Relaxed structures: Pm-3n V3Ge(100) on Fm-3m Al(110)

3 cells of V3Ge(100) on 6 of Al(110), with [010] along [1-1-2]; the film is strained by +3.0% and −2.9% in the plane and +0.2% along its normal. The learned potential PET-MAD placed the film on the substrate, for up to three pairs of terminations. DFT then relaxed up to 6 Å on each side of the interface, with the rest of the substrate held and the rest of the film rigid, and the same atoms of each slab alone.

The interface (54 Al, 15 Ge and 45 V atoms), relaxed in r2SCAN+rVV10:
114
Lattice="2.8127 3.9777 0 -11.2508 7.9555 0 0 0 36" pbc="T T F"
Al 0 0.001 6.518
Al -5.626 3.978 6.518
Al -2.813 3.978 6.518
Al 0 3.978 6.518
Al -8.438 7.956 6.518
Al -5.626 7.956 6.518
Al -1.407 1.988 7.837
Al 1.405 1.988 7.837
Al -7.033 5.965 7.837
Al -4.22 5.965 7.837
Al -1.407 5.965 7.837
Al -7.033 9.943 7.837
Al -5.624 3.976 9.31
Al -2.812 3.976 9.31
Al 0.001 3.976 9.31
Al -11.25 7.954 9.31
Al -8.437 7.954 9.31
Al -5.624 7.954 9.31
Al -1.405 1.987 10.679
Al -7.031 5.965 10.679
Al -4.218 5.965 10.679
Al -1.405 5.965 10.679
Al -9.843 9.943 10.679
Al -7.031 9.943 10.679
Al 0 0 12.12
Al -5.625 3.978 12.12
Al -2.813 3.978 12.12
Al 0 3.978 12.12
Al -8.438 7.955 12.12
Al -5.625 7.955 12.12
Al -1.394 5.984 13.447
Al -7.124 5.971 13.535
Al -7.027 9.939 13.534
Al -1.294 1.968 13.564
Al -4.295 5.921 13.572
Al -9.8 9.972 13.624
Al -2.699 3.952 14.853
Al -3.157 7.969 14.921
Al 0.14 4.069 14.997
Al -5.881 7.779 15.215
Al -11.055 7.871 15.208
Al -8.36 9.071 15.736
Al -8.47 6.513 15.889
Al -1.587 6.173 16.037
Al -1.255 2.081 16.323
Al -4.263 5.554 16.351
Al -10.264 9.106 17.648
Al -2.794 3.822 17.731
Al -6.329 6.342 17.669
Al 1.425 3.792 17.834
Al -3.399 7.596 17.831
Al -5.752 8.87 17.927
Al -7.739 10.428 17.908
Al -0.564 5.245 18.122
V -8.245 7.75 18.605
V -0.858 2.495 18.87
V -4.432 5.274 19.024
V -7.013 5.44 20.11
V -5.609 7.355 20.093
V -10.804 8.085 20.063
V -9.42 10.029 20.065
V -1.965 4.743 20.241
Ge -6.806 9.709 20.2
V -3.254 2.786 20.268
Ge 0.665 4.401 20.273
Ge -2.986 7.114 20.265
V -8.221 7.725 21.133
V -0.736 2.411 21.242
V -4.439 5.116 21.304
V 1.653 3.731 22.521
V -0.26 5.099 22.538
Ge -6.358 6.439 22.484
V -4.026 7.774 22.52
Ge -10.083 9.047 22.46
V -5.864 9.067 22.497
V -7.759 10.394 22.476
Ge -2.579 3.76 22.57
V -2.104 6.406 22.553
V -0.703 2.412 23.715
V -4.487 5.104 23.732
V -8.229 7.737 23.674
V -3.287 2.778 24.874
Ge 0.688 4.421 24.872
V -1.899 4.742 24.874
V -7.037 5.43 24.874
Ge -3.062 7.073 24.872
V -5.649 7.394 24.874
V -10.787 8.082 24.874
Ge -6.812 9.725 24.872
V -9.399 10.045 24.874
V -0.719 2.434 26.025
V -4.47 5.086 26.025
V -8.22 7.738 26.025
V 1.642 3.747 27.231
Ge -2.595 3.76 27.171
V -0.268 5.099 27.224
Ge -6.345 6.412 27.171
V -2.108 6.399 27.231
V -4.018 7.75 27.224
Ge -10.095 9.064 27.171
V -5.859 9.051 27.231
V -7.768 10.402 27.224
V -0.719 2.438 28.541
V -4.469 5.09 28.541
V -8.22 7.742 28.541
V -3.26 2.825 29.456
V -1.933 4.705 29.457
V -7.01 5.477 29.456
V -5.683 7.357 29.457
V -10.76 8.128 29.456
V -9.433 10.008 29.457
Ge 0.684 4.428 29.575
Ge -3.066 7.08 29.575
Ge -6.816 9.732 29.575

The strained slab of Pm-3n V3Ge(100) alone (15 Ge and 45 V atoms), relaxed in r2SCAN+rVV10:
60
Lattice="2.8127 3.9777 0 -11.2508 7.9555 0 0 0 24" pbc="T T F"
V -0.722 2.428 6.752
V -4.474 5.083 6.752
V -8.224 7.728 6.752
Ge 0.686 4.415 7.711
Ge -3.063 7.068 7.711
Ge -6.816 9.716 7.712
V -3.28 2.784 7.915
V -1.911 4.721 7.914
V -7.032 5.436 7.915
V -5.659 7.37 7.914
V -10.78 8.086 7.915
V -9.413 10.024 7.914
V -0.72 2.426 8.869
V -4.47 5.078 8.869
V -8.222 7.728 8.869
V 1.64 3.74 10.144
V -0.266 5.089 10.144
V -2.111 6.393 10.144
V -4.017 7.741 10.143
V -5.861 9.044 10.145
V -7.768 10.393 10.144
Ge -2.595 3.752 10.221
Ge -6.345 6.403 10.221
Ge -10.096 9.055 10.221
V -0.721 2.425 11.393
V -4.471 5.077 11.393
V -8.222 7.728 11.392
V -3.288 2.769 12.526
Ge 0.686 4.412 12.524
V -1.9 4.733 12.526
V -7.039 5.421 12.526
Ge -3.064 7.064 12.524
V -5.651 7.385 12.526
V -10.789 8.073 12.526
Ge -6.814 9.716 12.524
V -9.401 10.037 12.526
V -0.721 2.425 13.676
V -4.471 5.077 13.676
V -8.222 7.729 13.676
Ge -2.596 3.752 14.823
Ge -6.347 6.404 14.823
Ge -10.097 9.056 14.823
V 1.64 3.738 14.883
V -0.27 5.09 14.876
V -2.11 6.39 14.883
V -4.02 7.742 14.876
V -5.86 9.042 14.883
V -7.77 10.394 14.876
V -0.721 2.43 16.192
V -4.471 5.082 16.192
V -8.221 7.733 16.192
V -3.261 2.816 17.108
V -1.935 4.696 17.109
V -7.012 5.468 17.108
V -5.685 7.348 17.109
V -10.762 8.12 17.108
V -9.435 10 17.109
Ge 0.682 4.419 17.226
Ge -3.068 7.071 17.226
Ge -6.818 9.723 17.226

The interface (54 Al, 15 Ge and 45 V atoms), relaxed in r2SCAN+rVV10:
114
Lattice="2.8127 3.9777 0 -11.2508 7.9555 0 0 0 38.4" pbc="T T F"
Al 0 0.001 7.407
Al -5.626 3.978 7.407
Al -2.813 3.978 7.407
Al 0 3.978 7.407
Al -8.438 7.956 7.407
Al -5.626 7.956 7.407
Al -1.407 1.988 8.727
Al 1.405 1.988 8.727
Al -7.033 5.965 8.727
Al -4.22 5.965 8.727
Al -1.407 5.965 8.727
Al -7.033 9.943 8.727
Al -5.624 3.976 10.199
Al -2.812 3.976 10.199
Al 0.001 3.976 10.199
Al -11.25 7.954 10.199
Al -8.437 7.954 10.199
Al -5.624 7.954 10.199
Al -1.405 1.987 11.569
Al -7.031 5.965 11.569
Al -4.218 5.965 11.569
Al -1.405 5.965 11.569
Al -9.843 9.943 11.569
Al -7.031 9.943 11.569
Al 0 0 13.009
Al -5.625 3.978 13.009
Al -2.813 3.978 13.009
Al 0 3.978 13.009
Al -8.438 7.955 13.009
Al -5.625 7.955 13.009
Al -1.397 5.926 14.449
Al -7.044 5.961 14.435
Al -1.382 1.99 14.467
Al 1.403 2.015 14.507
Al -4.24 5.906 14.477
Al -7.026 9.981 14.473
Al 0.038 4.002 15.842
Al -2.842 7.85 15.805
Al -5.629 7.92 15.784
Al -8.439 8.034 15.831
Al -2.839 3.914 15.898
Al -11.217 7.973 15.987
Al -6.991 5.907 17.154
Al -1.274 2.052 17.261
Al -1.544 5.884 17.314
Al -7.018 10.011 17.344
Al -4.215 5.696 17.519
Al -9.705 10.03 17.726
Al -5.608 7.927 18.435
Al 0.076 4.176 18.459
Al -2.998 7.794 18.534
Al -8.246 7.865 18.504
Al -2.989 3.388 19.085
Al -11.049 8.109 19.101
V -2.692 5.778 20.448
V -8.558 9.596 20.508
V 0.884 2.97 20.61
Ge -1.474 1.663 20.732
V -4.6 7.089 20.706
V -1.01 4.315 20.77
Ge -5.087 4.503 20.812
Ge -9.013 6.865 20.758
V -6.717 8.234 20.753
V -7.074 5.669 21.75
V -10.832 8.313 21.745
V -3.307 3.022 21.757
V -0.767 2.675 23.007
V 0.675 4.686 23.018
Ge -1.912 5.043 23.009
V -3.063 7.371 22.996
Ge -5.661 7.66 23.026
V -8.273 7.952 22.991
V -6.848 9.969 23.042
Ge -9.429 10.29 22.955
V -4.474 5.361 23.063
V -3.305 3.032 24.12
V -7.071 5.674 24.117
V -10.839 8.309 24.105
V 0.867 3.034 25.337
V -2.874 5.69 25.339
V -4.696 6.985 25.348
V -6.643 8.338 25.348
V -8.461 9.631 25.33
Ge -1.446 1.692 25.359
Ge -5.196 4.347 25.364
V -0.943 4.324 25.358
Ge -8.953 6.995 25.359
V -3.324 3.017 26.553
V -7.074 5.669 26.553
V -10.825 8.321 26.553
V -0.755 2.68 27.701
V 0.667 4.689 27.7
Ge -1.921 5.008 27.669
V -4.506 5.332 27.701
V -3.084 7.34 27.7
Ge -5.671 7.66 27.669
V -8.256 7.984 27.701
V -6.834 9.992 27.7
Ge -9.421 10.312 27.669
V -3.327 3.022 28.977
V -7.077 5.674 28.977
V -10.827 8.326 28.977
V 0.97 2.966 30.033
V -1.056 4.399 30.027
V -2.78 5.617 30.033
V -4.806 7.051 30.027
V -6.53 8.269 30.033
V -8.557 9.703 30.027
Ge -1.452 1.696 30.133
Ge -5.202 4.348 30.133
Ge -8.952 7 30.133
V -3.324 3.03 31.148
V -7.074 5.682 31.148
V -10.824 8.334 31.148

The strained slab of Pm-3n V3Ge(100) alone (15 Ge and 45 V atoms), relaxed in r2SCAN+rVV10:
60
Lattice="2.8127 3.9777 0 -11.2508 7.9555 0 0 0 24" pbc="T T F"
Ge -1.453 1.655 6.69
Ge -5.203 4.307 6.69
Ge -8.954 6.959 6.689
V 0.979 2.919 6.848
V -1.074 4.37 6.848
V -2.77 5.57 6.848
V -4.823 7.021 6.848
V -6.521 8.223 6.848
V -8.573 9.673 6.848
V -3.328 2.981 7.756
V -7.078 5.633 7.756
V -10.829 8.285 7.756
V -0.768 2.625 9.067
V 0.674 4.664 9.068
V -4.518 5.277 9.067
V -3.076 7.316 9.068
V -8.268 7.928 9.067
V -6.826 9.967 9.068
Ge -1.922 4.97 9.163
Ge -5.672 7.622 9.163
Ge -9.422 10.274 9.163
V -3.328 2.981 10.237
V -7.078 5.633 10.237
V -10.829 8.285 10.237
Ge -1.452 1.655 11.439
V 0.868 2.997 11.447
Ge -5.203 4.307 11.439
V -0.962 4.292 11.447
V -2.882 5.649 11.447
V -4.712 6.944 11.447
Ge -8.953 6.959 11.439
V -6.632 8.301 11.447
V -8.462 9.596 11.447
V -3.328 2.979 12.646
V -7.078 5.631 12.646
V -10.828 8.283 12.646
V -0.759 2.642 13.794
V 0.663 4.651 13.793
Ge -1.925 4.971 13.761
V -4.509 5.294 13.794
V -3.087 7.303 13.793
Ge -5.675 7.622 13.761
V -8.26 7.946 13.794
V -6.838 9.954 13.793
Ge -9.425 10.274 13.761
V -3.33 2.984 15.07
V -7.081 5.636 15.07
V -10.831 8.288 15.07
V 0.967 2.928 16.126
V -1.06 4.361 16.12
V -2.784 5.58 16.126
V -4.81 7.013 16.12
V -6.534 8.232 16.126
V -8.56 9.665 16.12
Ge -1.455 1.658 16.225
Ge -5.206 4.31 16.225
Ge -8.956 6.962 16.225
V -3.327 2.992 17.24
V -7.078 5.644 17.24
V -10.828 8.296 17.24
